Relaxed crystal structures

SrPd4Bi12 (Im-3), relaxed in r2SCAN+rVV10:
{"group": "Im-3", "cell": {"a": 9.9}, "sites": [["Sr", "2a", 0, 0, 0], ["Pd", "8c", 0.25, 0.25, 0.25], ["Bi", "24g", 0, 0.1592, 0.3394]]}

Sr2PdZn (R3m), relaxed in r2SCAN+rVV10:
{"group": "R3m", "cell": {"a": 4.401, "c": 23.413}, "sites": [["Sr", "3a", 0, 0, 0], ["Sr", "3a", 0, 0, 0.1735], ["Pd", "3a", 0, 0, 0.4196], ["Zn", "3a", 0, 0, 0.7536]]}

Sr2PdZn (Amm2), relaxed in r2SCAN+rVV10:
{"group": "Amm2", "cell": {"a": 4.453, "b": 4.496, "c": 11.504}, "sites": [["Sr", "2a", 0, 0, 0.138], ["Sr", "2b", 0.5, 0, 0.856], ["Pd", "2a", 0, 0, 0.4405], ["Zn", "2b", 0.5, 0, 0.5535]]}

Sr2PdCu (P21/m), relaxed in r2SCAN+rVV10:
{"group": "P2_1/m", "cell": {"a": 6.107, "b": 4.394, "c": 8.681, "beta": 110.85}, "sites": [["Sr", "2e", 0.2184, 0.25, 0.4321], ["Sr", "2e", 0.2226, 0.25, 0.9283], ["Pd", "2e", 0.6187, 0.25, 0.2793], ["Cu", "2e", 0.6218, 0.25, 0.7801]]}

Sr (Pm-3m), no spin, relaxed in r2SCAN+rVV10:
{"group": "Pm-3m", "cell": {"a": 12.095}, "sites": [["Sr", "1b", 0.5, 0.5, 0.5], ["Sr", "3c", 0, 0.5, 0.5], ["Sr", "3d", 0.5, 0, 0], ["Sr", "12i", 0, 0.2488, 0.2488], ["Sr", "12j", 0.5, 0.2488, 0.2488]]}

SrYPd2 (P4/mmm), relaxed in r2SCAN+rVV10:
{"group": "P4/mmm", "cell": {"a": 3.559, "c": 7.298}, "sites": [["Sr", "1a", 0, 0, 0], ["Y", "1b", 0, 0, 0.5], ["Pd", "2h", 0.5, 0.5, 0.2899]]}

SrYPd2 (P21/m), relaxed in r2SCAN+rVV10:
{"group": "P2_1/m", "cell": {"a": 5.787, "b": 4.482, "c": 7.948, "beta": 109.17}, "sites": [["Sr", "2e", 0.227, 0.25, 0.43], ["Y", "2e", 0.2189, 0.25, 0.9345], ["Pd", "2e", 0.6514, 0.25, 0.2514], ["Pd", "2e", 0.6723, 0.25, 0.8252]]}

Sr4Pd3Zn (Pmm2), relaxed in r2SCAN+rVV10:
{"group": "Pmm2", "cell": {"a": 4.314, "b": 4.488, "c": 11.468}, "sites": [["Sr", "1a", 0, 0, 0], ["Sr", "1b", 0, 0.5, 0.2952], ["Sr", "1c", 0.5, 0, 0.5092], ["Sr", "1d", 0.5, 0.5, 0.775], ["Pd", "1a", 0, 0, 0.7164], ["Pd", "1b", 0, 0.5, 0.5711], ["Pd", "1c", 0.5, 0, 0.1999], ["Zn", "1d", 0.5, 0.5, 0.09]]}

Li9SrPd3 (C2/m), relaxed in r2SCAN+rVV10:
{"group": "C2/m", "cell": {"a": 5.451, "b": 12.889, "c": 6.988, "beta": 110.11}, "sites": [["Li", "2a", 0, 0, 0], ["Li", "8j", 0.1177, 0.1189, 0.7218], ["Li", "8j", 0.1385, 0.3203, 0.8367], ["Sr", "2d", 0, 0.5, 0.5], ["Pd", "2b", 0, 0.5, 0], ["Pd", "4f", 0.25, 0.25, 0.5]]}

Li (Im-3m), no spin, relaxed in r2SCAN+rVV10:
{"group": "Im-3m", "cell": {"a": 3.474}, "sites": [["Li", "2a", 0, 0, 0]]}
